Relaxed structures from a DFT study of Cl substituting for Si at the (101) twin boundary in C54 TiSi2

They can include metastable forms and reference structures, such as a clean host or a free molecule. Learned potentials proposed many of the starting structures, and made any amorphous part.

A slab (112 Si and 56 Ti atoms), relaxed in r2SCAN with the first 20 atoms held:
168
Lattice="8.228 4.885 0 -8.228 4.885 0 0 0 39.89" pbc="T T F"
Ti 1.039 1.684 16.907
Ti -5.15 4.126 16.907
Ti 3.078 4.126 16.907
Ti 1.039 6.569 16.907
Si 2.454 2.659 18.899
Ti -3.07 2.854 18.903
Si -0.406 2.855 18.904
Si -6.565 5.101 18.899
Si 1.663 5.101 18.899
Si -3.705 5.297 18.904
Ti -1.041 5.296 18.903
Si 4.523 5.297 18.904
Ti 7.187 5.296 18.903
Si 2.454 7.544 18.899
Ti -3.07 7.739 18.903
Si -0.406 7.74 18.904
Ti 1.041 1.681 20.889
Ti -5.151 4.123 20.889
Ti 3.077 4.123 20.889
Ti 1.041 6.566 20.889
Si 1.534 3.139 6.353
Si -3.586 3.262 6.38
Si -5.609 5.853 6.443
Si 1.376 8.616 6.447
Si -0.476 0.764 6.52
Ti -1.057 3.183 6.485
Si 4.45 3.212 6.492
Ti 5.182 5.649 6.527
Ti -3.049 5.66 6.498
Ti -1.137 8.083 6.506
Si -0.471 5.65 6.57
Si 2.788 6.594 6.589
Ti 3.065 4.39 8.393
Ti 1.034 1.87 8.507
Ti -5.155 4.32 8.468
Si -2.344 4.338 8.542
Si 0.346 4.342 8.482
Si -4.417 6.806 8.55
Ti 1.013 6.823 8.471
Si -1.75 1.907 8.562
Si 5.852 4.337 8.569
Si -1.794 6.781 8.57
Si 0.234 9.231 8.594
Si 3.916 6.778 8.694
Ti -1.032 0.629 10.637
Ti -3.078 3.067 10.629
Si -0.279 3.077 10.615
Si 2.376 3.11 10.574
Ti 5.145 3.06 10.64
Si -6.47 5.532 10.616
Si -3.818 5.505 10.628
Ti -1.032 5.508 10.622
Si 1.739 5.546 10.587
Si 2.354 7.98 10.613
Si 4.414 5.487 10.684
Si -0.31 7.946 10.651
Si -2.359 1.799 12.707
Si 0.309 1.8 12.692
Si -4.423 4.237 12.703
Si -1.74 4.242 12.701
Ti 1.035 4.24 12.694
Si 3.793 4.232 12.72
Si 6.478 4.237 12.706
Ti -5.142 6.684 12.692
Si -2.364 6.677 12.705
Si 0.315 6.677 12.7
Ti 3.08 6.678 12.7
Ti 1.028 9.123 12.704
Si -0.3 0.524 14.766
Si 1.759 2.947 14.787
Si -3.807 2.964 14.767
Ti -1.029 2.963 14.773
Si 4.422 2.961 14.772
Si -5.87 5.39 14.787
Ti -3.081 5.402 14.774
Si -0.303 5.407 14.767
Si 2.353 5.39 14.793
Ti 5.146 5.404 14.774
Ti -1.028 7.848 14.773
Si 1.76 7.832 14.791
Si -1.756 1.691 16.836
Si -2.355 4.132 16.836
Si 5.875 4.133 16.836
Si -1.757 6.575 16.836
Si 0.292 4.123 16.863
Si -4.404 6.565 16.864
Si 3.825 6.566 16.862
Si 0.292 9.009 16.862
Si 0.291 4.121 20.943
Si -4.402 6.563 20.943
Si 3.826 6.563 20.943
Si 0.292 9.006 20.943
Si -1.757 1.689 20.972
Si -2.355 4.132 20.973
Si 5.873 4.131 20.972
Si -1.756 6.574 20.973
Si -0.306 0.523 23.037
Si 1.759 2.937 23.004
Si -3.806 2.966 23.038
Ti -1.03 2.964 23.037
Si 4.423 2.965 23.036
Si -5.871 5.38 23.004
Ti -3.081 5.406 23.039
Si -0.306 5.409 23.038
Si 2.354 5.38 23.002
Ti 5.145 5.405 23.037
Ti -1.031 7.849 23.039
Si 1.759 7.822 23.004
Si -2.361 1.804 25.111
Si 0.31 1.786 25.108
Si -4.423 4.228 25.108
Si -1.75 4.245 25.115
Ti 1.029 4.225 25.084
Si 3.801 4.224 25.102
Si 6.479 4.246 25.117
Ti -5.145 6.667 25.085
Si -2.364 6.689 25.118
Si 0.307 6.671 25.108
Ti 3.084 6.668 25.082
Ti 1.029 9.111 25.084
Ti -1.035 0.629 27.207
Si 2.365 3.048 27.172
Ti -3.08 3.067 27.201
Si -0.31 3.066 27.182
Ti 5.142 3.073 27.211
Si -6.488 5.499 27.173
Si -3.806 5.51 27.186
Ti -1.027 5.515 27.203
Si 1.75 5.495 27.165
Si 4.436 5.506 27.161
Si 2.357 7.941 27.163
Si -0.313 7.958 27.191
Ti -5.157 4.331 29.246
Si 0.306 4.326 29.24
Ti 3.082 4.327 29.243
Ti 1.032 6.777 29.237
Si 3.805 6.753 29.198
Si -1.74 1.929 29.302
Ti 1.028 1.88 29.258
Si -2.35 4.368 29.281
Si 5.842 4.381 29.314
Si -4.412 6.772 29.267
Si -1.758 6.811 29.285
Si 0.282 9.22 29.274
Si -3.917 3.159 31.18
Si 1.79 3.16 31.31
Si -5.875 5.605 31.331
Si -0.242 5.627 31.304
Si 2.366 5.599 31.309
Si 1.738 8.051 31.321
Si -0.341 0.706 31.403
Ti -1.011 3.192 31.416
Si 4.43 3.183 31.37
Ti -3.064 5.589 31.426
Ti -1.059 8.024 31.415
Ti 5.152 5.652 31.475
Si 0.481 2.038 33.297
Si -2.778 2.924 33.279
Ti 3.031 2.024 33.394
Ti -7.109 4.456 33.413
Ti 1.102 4.469 33.361
Si 3.694 4.459 33.382
Si -1.395 4.946 33.445
Si 0.46 6.938 33.441
Ti 3.049 6.9 33.355
Si -4.596 4.513 33.492
Si -2.681 7.011 33.564
Si -1.234 8.798 33.883

A slab (1 Cl, 111 Si and 56 Ti atoms), relaxed in r2SCAN with the first 20 atoms held:
168
Lattice="8.228 4.885 0 -8.228 4.885 0 0 0 39.89" pbc="T T F"
Ti 1.039 1.684 16.907
Ti -5.15 4.126 16.907
Ti 3.078 4.126 16.907
Ti 1.039 6.569 16.907
Si 2.454 2.659 18.899
Ti -3.07 2.854 18.903
Si -0.406 2.855 18.904
Si -6.565 5.101 18.899
Si 1.663 5.101 18.899
Si -3.705 5.297 18.904
Ti -1.041 5.296 18.903
Si 4.523 5.297 18.904
Ti 7.187 5.296 18.903
Si 2.454 7.544 18.899
Ti -3.07 7.739 18.903
Si -0.406 7.74 18.904
Ti 1.041 1.681 20.889
Ti -5.151 4.123 20.889
Ti 3.077 4.123 20.889
Ti 1.041 6.566 20.889
Si 1.536 3.138 6.355
Si -3.587 3.261 6.382
Si -5.61 5.85 6.444
Si 1.378 8.611 6.446
Si -0.475 0.764 6.52
Ti -1.056 3.182 6.484
Si 4.45 3.211 6.492
Ti 5.183 5.648 6.527
Ti -3.049 5.659 6.498
Ti -1.136 8.082 6.506
Si -0.471 5.649 6.57
Si 2.788 6.59 6.588
Ti 3.065 4.389 8.393
Ti 1.034 1.869 8.508
Ti -5.154 4.319 8.469
Si -2.343 4.337 8.542
Si 0.346 4.342 8.482
Si -4.417 6.805 8.549
Ti 1.013 6.822 8.471
Si -1.75 1.907 8.562
Si 5.852 4.337 8.569
Si -1.794 6.78 8.569
Si 0.235 9.23 8.593
Si 3.916 6.777 8.694
Ti -1.031 0.628 10.637
Ti -3.078 3.066 10.629
Si -0.279 3.076 10.615
Si 2.376 3.11 10.574
Ti 5.145 3.059 10.64
Si -6.47 5.531 10.617
Si -3.818 5.504 10.629
Ti -1.031 5.507 10.622
Si 1.74 5.545 10.587
Si 2.354 7.979 10.613
Si 4.414 5.486 10.684
Si -0.309 7.946 10.651
Si -2.358 1.799 12.707
Si 0.309 1.799 12.693
Si -4.423 4.236 12.703
Si -1.74 4.242 12.701
Ti 1.035 4.24 12.694
Si 3.793 4.232 12.72
Si 6.478 4.237 12.706
Ti -5.142 6.684 12.693
Si -2.364 6.677 12.705
Si 0.315 6.677 12.7
Ti 3.081 6.678 12.7
Ti 1.028 9.123 12.704
Si -0.3 0.524 14.767
Si 1.759 2.946 14.788
Si -3.807 2.964 14.767
Ti -1.028 2.963 14.773
Si 4.422 2.961 14.772
Si -5.87 5.39 14.787
Ti -3.081 5.402 14.774
Si -0.303 5.407 14.766
Si 2.354 5.39 14.793
Ti 5.146 5.404 14.774
Ti -1.028 7.848 14.773
Si 1.76 7.831 14.791
Si -1.756 1.691 16.836
Si -2.354 4.132 16.837
Si 5.874 4.133 16.837
Si -1.757 6.575 16.836
Si 0.292 4.123 16.863
Si -4.404 6.565 16.864
Si 3.824 6.566 16.862
Si 0.292 9.009 16.862
Si 0.291 4.122 20.944
Si -4.402 6.564 20.943
Si 3.826 6.564 20.943
Si 0.291 9.007 20.943
Si -1.756 1.69 20.973
Si -2.355 4.132 20.972
Si 5.874 4.133 20.972
Si -1.757 6.575 20.972
Si -0.304 0.526 23.039
Si 1.761 2.94 23.005
Si -3.806 2.966 23.037
Ti -1.03 2.965 23.038
Si 4.423 2.967 23.038
Si -5.872 5.383 23.003
Ti -3.081 5.406 23.036
Si -0.304 5.409 23.037
Si 2.357 5.383 23.004
Ti 5.148 5.407 23.037
Si 1.761 7.824 23.005
Ti -1.028 7.85 23.037
Si -2.365 1.804 25.117
Si 0.309 1.791 25.108
Si -4.425 4.228 25.102
Si -1.748 4.244 25.117
Ti 1.031 4.231 25.087
Si 3.806 4.231 25.108
Si 6.48 4.245 25.113
Ti -5.142 6.671 25.086
Si -2.357 6.689 25.108
Si 0.31 6.675 25.109
Ti 3.084 6.67 25.089
Ti 1.032 9.116 25.087
Ti -1.024 0.63 27.197
Ti -3.085 3.073 27.208
Si -0.305 3.075 27.188
Si 2.364 3.069 27.168
Ti 5.15 3.07 27.195
Si -6.475 5.505 27.173
Si -3.786 5.507 27.16
Ti -1.027 5.515 27.202
Si 1.742 5.511 27.179
Si 4.425 5.511 27.184
Si 2.369 7.945 27.174
Si -0.306 7.953 27.18
Si -4.42 6.76 29.188
Si -1.75 1.907 29.279
Ti 1.042 1.902 29.254
Ti -5.152 4.333 29.255
Si 0.278 4.345 29.281
Ti 3.063 4.333 29.267
Si -2.366 4.377 29.308
Si 5.877 4.362 29.273
Si -1.734 6.811 29.287
Ti 1.037 6.786 29.271
Si 3.814 6.773 29.26
Si 0.3 9.222 29.256
Si 4.342 3.165 31.169
Si -0.175 0.711 31.319
Si -3.797 3.197 31.335
Si -5.835 5.635 31.345
Ti -1.026 3.141 31.35
Si 1.717 3.154 31.377
Si -0.31 5.608 31.431
Si 2.34 5.608 31.372
Ti 5.151 5.6 31.409
Ti -0.995 8.058 31.385
Si 1.783 8.075 31.359
Ti -3.026 5.665 31.475
Si 0.532 6.934 33.345
Si -2.737 7.894 33.267
Ti 3.104 2.048 33.372
Si -2.561 2.271 33.423
Si -4.377 4.507 33.363
Ti -7.095 4.586 33.429
Si 3.611 4.558 33.434
Si 6.883 5.062 33.37
Ti 3.097 6.963 33.405
Ti 1.067 4.389 33.458
Si -1.528 4.498 33.452
Cl 1.219 2.016 34.825

A slab (1 Cl, 111 Si and 56 Ti atoms), relaxed in r2SCAN with the first 20 atoms held:
168
Lattice="8.228 4.885 0 -8.228 4.885 0 0 0 39.89" pbc="T T F"
Ti 1.039 1.684 16.907
Ti -5.15 4.126 16.907
Ti 3.078 4.126 16.907
Ti 1.039 6.569 16.907
Si 2.454 2.659 18.899
Ti -3.07 2.854 18.903
Si -0.406 2.855 18.904
Si -6.565 5.101 18.899
Si 1.663 5.101 18.899
Si -3.705 5.297 18.904
Ti -1.041 5.296 18.903
Si 4.523 5.297 18.904
Ti 7.187 5.296 18.903
Si 2.454 7.544 18.899
Ti -3.07 7.739 18.903
Si -0.406 7.74 18.904
Ti 1.041 1.681 20.889
Ti -5.151 4.123 20.889
Ti 3.077 4.123 20.889
Ti 1.041 6.566 20.889
Cl -4.489 6.741 4.807
Si -0.553 5.66 6.444
Si -0.377 0.75 6.512
Si -3.729 3.204 6.535
Ti -1.08 3.17 6.523
Si 4.628 3.255 6.545
Ti -3.112 5.64 6.457
Ti 5.226 5.647 6.535
Si 2.695 6.108 6.491
Ti -1.017 8.073 6.504
Si 1.589 8.396 6.502
Si 1.315 4.082 6.613
Ti 1.04 1.958 8.447
Ti -5.119 4.342 8.497
Si -2.356 4.34 8.547
Ti 3.106 4.368 8.478
Si -4.454 6.785 8.454
Si -1.775 6.77 8.545
Ti 1.026 6.753 8.46
Si 0.38 9.255 8.519
Si -1.752 1.891 8.578
Si 5.915 4.344 8.579
Si 3.856 6.801 8.599
Si 0.192 4.33 8.707
Ti -1.02 0.611 10.628
Ti -3.085 3.072 10.638
Si 2.372 3.1 10.594
Ti 5.134 3.054 10.607
Si -6.476 5.548 10.587
Si -3.835 5.515 10.612
Ti -1.039 5.506 10.629
Si 1.76 5.538 10.613
Si -0.281 7.944 10.613
Si 2.363 7.983 10.597
Si -0.306 3.041 10.692
Si 4.429 5.501 10.653
Si -2.361 1.798 12.707
Si 0.329 1.789 12.724
Si -4.424 4.242 12.694
Si -1.755 4.243 12.709
Ti 1.035 4.235 12.704
Si 3.804 4.235 12.702
Si 6.485 4.239 12.7
Ti -5.145 6.684 12.698
Si -2.372 6.689 12.695
Si 0.306 6.679 12.698
Ti 3.087 6.681 12.701
Ti 1.032 9.123 12.691
Si -0.307 0.518 14.772
Si 1.761 2.946 14.794
Si -3.811 2.965 14.766
Ti -1.03 2.961 14.774
Si 4.421 2.964 14.767
Si -5.871 5.388 14.789
Ti -3.082 5.407 14.771
Si -0.303 5.408 14.766
Si 2.357 5.389 14.79
Ti 5.148 5.404 14.772
Ti -1.032 7.846 14.771
Si 1.759 7.832 14.788
Si -1.757 1.69 16.837
Si -2.355 4.133 16.835
Si 5.873 4.133 16.836
Si -1.757 6.576 16.836
Si 0.292 4.123 16.862
Si -4.403 6.565 16.862
Si 3.824 6.566 16.863
Si 0.293 9.008 16.863
Si 0.291 4.121 20.943
Si -4.402 6.564 20.943
Si 3.826 6.564 20.944
Si 0.291 9.007 20.944
Si -1.756 1.69 20.972
Si -2.355 4.132 20.973
Si 5.874 4.132 20.973
Si -1.756 6.575 20.972
Si -0.305 0.525 23.038
Si 1.76 2.939 23.003
Si -3.806 2.968 23.038
Ti -1.03 2.966 23.039
Si 4.423 2.968 23.038
Si -5.871 5.382 23.004
Ti -3.08 5.408 23.039
Si -0.305 5.409 23.036
Si 2.357 5.381 23.004
Ti 5.147 5.408 23.038
Ti -1.029 7.85 23.038
Si 1.762 7.825 23.003
Si -2.361 1.805 25.114
Si 0.313 1.788 25.108
Si -4.418 4.233 25.109
Si -1.747 4.249 25.119
Ti 1.033 4.227 25.084
Si 3.806 4.231 25.108
Si 6.476 4.249 25.112
Ti -5.141 6.672 25.085
Si -2.363 6.691 25.119
Si 0.314 6.67 25.103
Ti 3.088 6.672 25.085
Ti 1.032 9.113 25.084
Ti -1.032 0.63 27.203
Ti -3.086 3.075 27.2
Si -0.308 3.071 27.18
Si 2.375 3.061 27.173
Ti 5.149 3.077 27.21
Si -6.472 5.503 27.167
Si -3.804 5.52 27.191
Ti -1.026 5.521 27.211
Si 1.75 5.495 27.169
Si 4.429 5.513 27.182
Si 2.365 7.941 27.168
Si -0.32 7.953 27.162
Ti -5.146 4.34 29.243
Ti 1.033 6.771 29.24
Si 3.805 6.772 29.235
Si 0.302 9.198 29.203
Si -1.759 1.93 29.283
Ti 1.039 1.892 29.25
Si 0.297 4.33 29.257
Ti 3.082 4.334 29.257
Si -2.356 4.367 29.28
Si 5.853 4.38 29.309
Si -4.392 6.788 29.272
Si -1.736 6.831 29.321
Si -0.197 0.725 31.192
Si -3.88 3.177 31.291
Si 1.772 3.165 31.341
Si -5.863 5.619 31.321
Si -0.301 5.637 31.335
Si 2.321 5.608 31.314
Si 1.739 8.05 31.314
Ti -1.039 3.153 31.425
Si 4.459 3.174 31.403
Ti -3.079 5.587 31.386
Ti 5.127 5.656 31.423
Ti -1.048 8.107 31.5
Si 3.643 4.478 33.319
Si 6.903 5.424 33.299
Ti 3.057 2.011 33.401
Si -2.737 2.568 33.439
Ti -7.159 4.476 33.359
Si -4.592 4.478 33.369
Ti 1.066 4.488 33.386
Si -1.493 4.691 33.446
Si 0.341 6.925 33.394
Ti 2.979 6.91 33.378
Si 0.529 2.089 33.505
Si -2.579 6.864 33.533

A slab (112 Si and 56 Ti atoms), relaxed in r2SCAN with the first 20 atoms held:
168
Lattice="8.228 4.885 0 -8.228 4.885 0 0 0 39.89" pbc="T T F"
Ti 1.039 1.684 16.907
Ti -5.15 4.126 16.907
Ti 3.078 4.126 16.907
Ti 1.039 6.569 16.907
Si 2.454 2.659 18.899
Ti -3.07 2.854 18.903
Si -0.406 2.855 18.904
Si -6.565 5.101 18.899
Si 1.663 5.101 18.899
Si -3.705 5.297 18.904
Ti -1.041 5.296 18.903
Si 4.523 5.297 18.904
Ti 7.187 5.296 18.903
Si 2.454 7.544 18.899
Ti -3.07 7.739 18.903
Si -0.406 7.74 18.904
Ti 1.041 1.681 20.889
Ti -5.151 4.123 20.889
Ti 3.077 4.123 20.889
Ti 1.041 6.566 20.889
Si -2.92 7.951 4.746
Ti 5.26 5.558 6.408
Ti -3.051 5.739 6.433
Si -0.34 0.727 6.517
Si -3.636 3.213 6.507
Ti -1.011 3.155 6.508
Si 2.734 6.158 6.498
Ti -1.041 8.058 6.459
Si 1.568 8.523 6.519
Si 4.192 3.267 6.631
Si 1.401 4.035 6.598
Si -0.488 5.633 6.572
Si -1.734 1.884 8.543
Ti 1.048 1.943 8.46
Ti -5.111 4.333 8.477
Si -2.337 4.361 8.502
Ti 3.073 4.391 8.548
Si 5.878 4.351 8.545
Si -4.452 6.764 8.52
Si -1.805 6.809 8.548
Ti 1.052 6.77 8.458
Si 3.883 6.803 8.587
Si 0.373 9.249 8.556
Si 0.236 4.333 8.69
Ti -1.024 0.618 10.618
Ti -3.068 3.075 10.612
Si 2.365 3.09 10.62
Ti 5.14 3.062 10.611
Si -6.472 5.537 10.592
Si -3.819 5.51 10.632
Ti -1.04 5.512 10.62
Si 1.761 5.546 10.624
Si -0.286 7.945 10.615
Si 2.375 7.979 10.596
Si -0.304 3.047 10.682
Si 4.426 5.507 10.66
Si -2.364 1.806 12.702
Si 0.328 1.788 12.719
Si -4.422 4.235 12.695
Si -1.749 4.247 12.704
Ti 1.031 4.236 12.708
Si 3.803 4.234 12.71
Si 6.488 4.246 12.697
Ti -5.141 6.678 12.705
Si -2.364 6.693 12.699
Si 0.306 6.68 12.7
Ti 3.087 6.68 12.703
Ti 1.036 9.121 12.69
Si -0.305 0.52 14.77
Si 1.762 2.945 14.794
Si -3.81 2.964 14.767
Ti -1.029 2.963 14.771
Si 4.422 2.965 14.77
Si -5.87 5.387 14.791
Ti -3.081 5.406 14.77
Si -0.302 5.409 14.767
Si 2.357 5.387 14.791
Ti 5.149 5.405 14.771
Ti -1.031 7.848 14.77
Si 1.76 7.831 14.789
Si -1.757 1.692 16.836
Si -2.354 4.134 16.835
Si 5.874 4.134 16.836
Si -1.756 6.576 16.836
Si 0.291 4.123 16.863
Si -4.403 6.565 16.863
Si 3.825 6.565 16.863
Si 0.293 9.008 16.863
Si 0.291 4.122 20.942
Si -4.402 6.564 20.943
Si 3.827 6.565 20.943
Si 0.291 9.007 20.943
Si -1.756 1.691 20.972
Si -2.354 4.133 20.973
Si 5.875 4.133 20.973
Si -1.757 6.575 20.972
Si -0.305 0.526 23.038
Si 1.761 2.94 23.003
Si -3.806 2.969 23.038
Ti -1.03 2.967 23.038
Si 4.423 2.968 23.037
Si -5.871 5.383 23.004
Ti -3.08 5.409 23.039
Si -0.304 5.41 23.036
Si 2.357 5.382 23.004
Ti 5.147 5.409 23.038
Si 1.762 7.825 23.003
Ti -1.029 7.85 23.038
Si -2.361 1.806 25.114
Si 0.313 1.789 25.108
Si -4.417 4.234 25.109
Ti 1.034 4.228 25.084
Si 3.807 4.231 25.108
Si -1.747 4.25 25.119
Si 6.477 4.25 25.112
Ti -5.141 6.673 25.085
Si -2.362 6.692 25.119
Si 0.314 6.671 25.102
Ti 3.088 6.673 25.085
Ti 1.032 9.114 25.084
Ti -1.031 0.631 27.202
Ti -3.085 3.077 27.2
Si -0.307 3.073 27.18
Si 2.376 3.062 27.173
Ti 5.15 3.079 27.209
Si -6.471 5.504 27.167
Si -3.803 5.521 27.19
Ti -1.026 5.523 27.211
Si 1.751 5.497 27.169
Si 4.429 5.514 27.182
Si 2.366 7.942 27.168
Si -0.319 7.954 27.162
Ti 1.04 1.894 29.25
Ti -5.146 4.342 29.243
Ti 1.034 6.772 29.239
Si 3.807 6.774 29.235
Si 0.303 9.2 29.203
Si -1.758 1.931 29.283
Si 0.298 4.332 29.257
Ti 3.083 4.335 29.257
Si -2.354 4.368 29.279
Si 5.854 4.382 29.308
Si -4.391 6.789 29.271
Si -1.736 6.832 29.321
Si -0.196 0.727 31.192
Si -3.88 3.179 31.29
Si 1.773 3.167 31.341
Si -5.862 5.621 31.321
Si -0.3 5.639 31.335
Si 2.322 5.61 31.313
Si 1.74 8.052 31.314
Ti -1.038 3.155 31.424
Si 4.46 3.176 31.403
Ti -3.077 5.589 31.386
Ti 5.129 5.658 31.423
Ti -1.047 8.109 31.499
Si 3.644 4.48 33.318
Si 6.904 5.426 33.299
Ti 3.059 2.014 33.4
Si -2.735 2.57 33.439
Ti -7.158 4.479 33.358
Si -4.591 4.48 33.369
Ti 1.067 4.49 33.386
Si -1.492 4.693 33.446
Si 0.342 6.928 33.394
Ti 2.98 6.913 33.377
Si 0.53 2.092 33.505
Si -2.578 6.866 33.533

A slab (1 Cl, 111 Si and 56 Ti atoms), relaxed in r2SCAN with the first 20 atoms held:
168
Lattice="8.228 4.885 0 -8.228 4.885 0 0 0 39.89" pbc="T T F"
Ti 1.039 1.684 16.907
Ti -5.15 4.126 16.907
Ti 3.078 4.126 16.907
Ti 1.039 6.569 16.907
Si 2.454 2.659 18.899
Ti -3.07 2.854 18.903
Si -0.406 2.855 18.904
Si -6.565 5.101 18.899
Si 1.663 5.101 18.899
Si -3.705 5.297 18.904
Ti -1.041 5.296 18.903
Si 4.523 5.297 18.904
Ti 7.187 5.296 18.903
Si 2.454 7.544 18.899
Ti -3.07 7.739 18.903
Si -0.406 7.74 18.904
Ti 1.041 1.681 20.889
Ti -5.151 4.123 20.889
Ti 3.077 4.123 20.889
Ti 1.041 6.566 20.889
Cl -1.922 6.857 4.361
Si 2.638 5.433 6.278
Si -0.513 0.773 6.406
Ti -2.906 5.715 6.354
Si -5.47 6.072 6.404
Ti -1.154 8.037 6.369
Ti -1.026 3.205 6.505
Si 1.543 3.317 6.458
Ti 5.182 5.65 6.491
Si -3.617 3.272 6.563
Si 4.418 3.298 6.612
Si -0.152 5.552 6.599
Si 1.307 8.976 6.566
Ti 1.083 6.824 8.412
Ti 1.052 1.849 8.476
Si -1.764 1.913 8.543
Ti -5.14 4.375 8.477
Si -2.313 4.375 8.524
Si -1.739 6.813 8.521
Si 3.795 6.796 8.472
Si 0.33 4.33 8.61
Ti 3.061 4.328 8.568
Si 5.852 4.371 8.559
Si -4.389 6.8 8.595
Si 0.227 9.203 8.697
Ti -1.033 0.618 10.616
Ti -3.074 3.079 10.604
Si 2.357 3.076 10.639
Ti 5.156 3.073 10.628
Si -6.462 5.525 10.622
Si -3.797 5.51 10.639
Ti -1.036 5.51 10.623
Si 1.746 5.547 10.594
Si 4.399 5.529 10.624
Si 2.384 7.981 10.595
Si -0.305 3.059 10.651
Si -0.304 7.92 10.684
Si -2.373 1.808 12.695
Si 0.317 1.787 12.711
Si -4.421 4.234 12.694
Si -1.746 4.243 12.7
Ti 1.03 4.236 12.699
Si 3.808 4.243 12.692
Si 6.476 4.25 12.705
Ti -5.137 6.678 12.709
Si -2.36 6.688 12.702
Si 0.325 6.671 12.722
Ti 3.083 6.684 12.704
Ti 1.038 9.114 12.701
Si -0.305 0.521 14.769
Si 1.761 2.945 14.79
Si -3.808 2.967 14.766
Ti -1.031 2.96 14.771
Si 4.419 2.968 14.766
Si -5.87 5.386 14.792
Ti -3.082 5.408 14.77
Si -0.306 5.403 14.771
Si 2.358 5.387 14.79
Ti 5.147 5.408 14.771
Ti -1.029 7.847 14.772
Si 1.764 7.831 14.795
Si -1.757 1.692 16.836
Si -2.354 4.133 16.834
Si 5.874 4.134 16.835
Si -1.757 6.576 16.836
Si 0.293 4.122 16.865
Si -4.403 6.566 16.861
Si 3.826 6.565 16.862
Si 0.293 9.008 16.863
Si 0.291 4.121 20.944
Si -4.402 6.564 20.943
Si 3.826 6.564 20.943
Si 0.292 9.007 20.943
Si -1.756 1.69 20.973
Si -2.355 4.132 20.972
Si 5.874 4.132 20.973
Si -1.756 6.575 20.972
Si -0.304 0.525 23.038
Si 1.76 2.94 23.004
Si -3.807 2.968 23.038
Ti -1.031 2.966 23.039
Si 4.422 2.967 23.037
Si -5.87 5.382 23.005
Ti -3.08 5.408 23.039
Si -0.305 5.409 23.037
Si 2.358 5.381 23.004
Ti 5.147 5.408 23.038
Ti -1.03 7.85 23.037
Si 1.761 7.824 23.004
Si -2.363 1.806 25.116
Si 0.31 1.789 25.109
Si -4.418 4.232 25.109
Si -1.748 4.25 25.119
Ti 1.034 4.228 25.086
Si 3.807 4.231 25.107
Si 6.477 4.249 25.112
Ti -5.142 6.673 25.087
Si -2.363 6.691 25.117
Si 0.315 6.67 25.103
Ti 3.085 6.67 25.086
Ti 1.031 9.114 25.084
Ti -1.032 0.632 27.199
Ti -3.085 3.076 27.206
Si -0.304 3.073 27.185
Si 2.374 3.065 27.177
Ti 5.148 3.078 27.205
Si -6.471 5.504 27.167
Si -3.802 5.519 27.191
Ti -1.029 5.519 27.215
Si 1.743 5.499 27.173
Si 4.427 5.513 27.179
Si 2.365 7.943 27.166
Si -0.324 7.953 27.159
Ti -5.145 4.337 29.241
Ti 1.023 6.771 29.247
Si 3.799 6.766 29.233
Si 0.306 9.199 29.195
Si -1.752 1.935 29.288
Ti 1.043 1.893 29.251
Si 0.288 4.331 29.273
Ti 3.09 4.325 29.27
Si -2.356 4.377 29.302
Si 5.855 4.382 29.301
Si -4.39 6.782 29.275
Si -1.75 6.831 29.312
Si -0.186 0.72 31.179
Si -3.849 3.185 31.281
Si 1.793 3.162 31.349
Si -5.87 5.61 31.328
Si 2.326 5.594 31.324
Si 1.755 8.034 31.312
Ti -1.017 3.147 31.445
Si 4.47 3.173 31.426
Ti -3.104 5.614 31.402
Si -0.353 5.647 31.36
Ti 5.129 5.647 31.42
Ti -1.037 8.117 31.453
Si -4.512 4.457 33.346
Si 6.926 5.376 33.273
Ti 3.121 2.007 33.354
Si -2.693 2.53 33.396
Ti -7.148 4.439 33.358
Ti 1.03 4.459 33.39
Si 3.601 4.485 33.364
Si -1.553 4.833 33.386
Si 0.398 6.904 33.39
Ti 3.017 6.902 33.371
Si 0.567 2.047 33.492
